Relaxed surfaces of In3Hf4C2 (P-6m2)

Miller indices refer to the conventional cell with roughly a = 3.3 Å, c = 17.5 Å. A slab's termination, or an adsorbate's site, needn't be the most stable one. Unless it was free, the lattice is the bulk crystal's, which may come from another functional.

A (0001) slab (2 C, 4 Hf and 3 In atoms), relaxed in r2SCAN:
9
Lattice="3.3225 0 0 -1.6612 2.8774 0 0 0 29.7237" pbc="T T F"
In 0 1.918 7.472
Hf 0 0 9.939
C 1.661 0.959 11.181
Hf 0 1.918 12.386
In 0 0 14.862
Hf 0 1.918 17.338
C 1.661 0.959 18.543
Hf 0 0 19.785
In 0 1.918 22.252
